Relaxed structures: Pm-3m KMgH3(100) on I4/mmm K2MgH4(001)

2 cells of KMgH3(100) on 2 of K2MgH4(001), with [01-1] along [1-10]; the film is strained by +0.3% and +0.3% in the plane and +0.0% along its normal. The learned potential PET-MAD placed the film on the substrate, for up to three pairs of terminations. DFT then relaxed up to 6 Å on each side of the interface, with the rest of the substrate held and the rest of the film rigid, and the same atoms of each slab alone.

The interface (54 H, 22 K and 16 Mg atoms), relaxed in r2SCAN+rVV10:
92
Lattice="3.9862 3.9862 0 -3.9862 3.9862 0 0 0 53.76" pbc="T T F"
H -0.007 3.982 6.942
H 3.979 3.982 6.942
K -1.996 5.974 6.977
K 1.99 5.974 6.977
H 0.003 1.993 8.935
H -1.995 3.99 8.931
Mg -0.001 3.986 8.916
H 1.991 3.99 8.931
Mg 3.985 3.986 8.916
H 0.003 5.979 8.935
K 1.987 1.989 10.852
H -0.003 3.985 10.919
H 3.983 3.985 10.919
K 1.987 5.975 10.852
H -1.993 1.993 13.621
H 1.993 1.993 13.621
K 0 0 13.671
K 0 3.986 13.671
Mg -1.993 1.993 15.62
H 0 1.993 15.62
Mg 1.993 1.993 15.62
H -1.993 3.986 15.62
H 1.993 3.986 15.62
H 0 5.979 15.62
K 0 0 17.569
H -1.993 1.993 17.619
H 1.993 1.993 17.619
K 0 3.986 17.569
H 0.008 0.008 20.295
K 2.001 2 20.349
H 0.003 3.999 20.314
K -1.99 2.007 20.364
Mg -0.002 0.022 22.28
H 0.012 1.998 22.284
H -1.996 4.005 22.305
Mg 0.015 3.991 22.3
H 2.008 3.993 22.284
H 0.002 6.001 22.306
K -1.963 5.975 24.181
H -0.023 0.044 24.314
K -2.019 2.038 24.271
H 0.035 3.974 24.254
H -2.157 2.258 26.922
K -0.154 0.267 26.992
Mg -2.151 2.271 28.792
H -0.099 2.229 28.92
H 1.878 4.207 28.923
H -2.199 4.331 28.911
H -0.224 6.306 28.914
Mg 1.83 2.277 29.148
K -0.161 0.282 30.922
H -2.156 2.278 30.882
K -0.162 4.269 30.873
H 1.831 2.275 31.004
Mg -2.155 2.276 32.92
H -0.162 2.276 32.92
Mg 1.831 2.276 32.92
H -2.155 4.27 32.92
H 1.831 4.27 32.92
H -0.162 6.263 32.92
K -0.162 0.283 34.907
H -2.155 2.276 34.907
H 1.831 2.276 34.907
K -0.162 4.27 34.907
Mg -2.155 2.276 36.894
H -0.162 2.276 36.894
Mg 1.831 2.276 36.894
H -2.155 4.27 36.894
H 1.831 4.27 36.894
H -0.162 6.263 36.894
K -0.162 0.283 38.88
H -2.155 2.276 38.88
H 1.831 2.276 38.88
K -0.162 4.27 38.88
Mg -2.155 2.276 40.867
H -0.162 2.276 40.867
Mg 1.831 2.276 40.867
H -2.155 4.27 40.867
H 1.831 4.27 40.867
H -0.162 6.263 40.867
H -2.158 2.276 42.772
K -0.165 0.281 42.9
H 1.828 2.275 42.892
K -0.161 4.268 42.858
Mg -2.155 2.274 44.633
H -0.229 2.328 44.846
H -2.104 4.204 44.843
H 1.78 4.329 44.843
H -0.1 6.211 44.847
Mg 1.83 2.272 44.989
K -0.161 4.268 46.8
H 1.823 2.267 46.867

The strained slab of Pm-3m KMgH3(100) alone (30 H, 10 K and 10 Mg atoms), relaxed in r2SCAN+rVV10:
50
Lattice="3.9862 3.9862 0 -3.9862 3.9862 0 0 0 33.6" pbc="T T F"
H -2.16 2.279 6.809
K -0.161 0.292 6.879
Mg -2.155 2.283 8.694
H -0.099 2.233 8.825
H 1.881 4.214 8.826
H -2.205 4.34 8.827
H -0.225 6.32 8.825
Mg 1.831 2.284 9.063
K -0.162 0.29 10.835
H -2.155 2.284 10.787
K -0.162 4.278 10.791
H 1.831 2.285 10.916
Mg -2.154 2.285 12.827
H -0.161 2.285 12.827
Mg 1.832 2.285 12.827
H -2.154 4.279 12.827
H 1.832 4.279 12.827
H -0.161 6.272 12.827
K -0.161 0.292 14.814
H -2.154 2.285 14.814
H 1.832 2.285 14.814
K -0.161 4.279 14.814
Mg -2.154 2.285 16.8
H -0.161 2.285 16.8
Mg 1.832 2.285 16.8
H -2.154 4.279 16.8
H 1.832 4.279 16.8
H -0.161 6.272 16.8
K -0.161 0.292 18.787
H -2.154 2.285 18.787
H 1.832 2.285 18.787
K -0.161 4.279 18.787
Mg -2.154 2.285 20.773
H -0.161 2.285 20.773
Mg 1.832 2.285 20.773
H -2.154 4.279 20.773
H 1.832 4.279 20.773
H -0.161 6.272 20.773
H -2.158 2.285 22.679
K -0.164 0.29 22.807
H 1.829 2.284 22.799
K -0.161 4.277 22.764
Mg -2.155 2.283 24.539
H 1.781 4.338 24.75
H -0.228 2.337 24.753
H -2.103 4.213 24.75
H -0.099 6.22 24.753
Mg 1.831 2.281 24.896
K -0.161 4.276 26.707
H 1.824 2.276 26.773
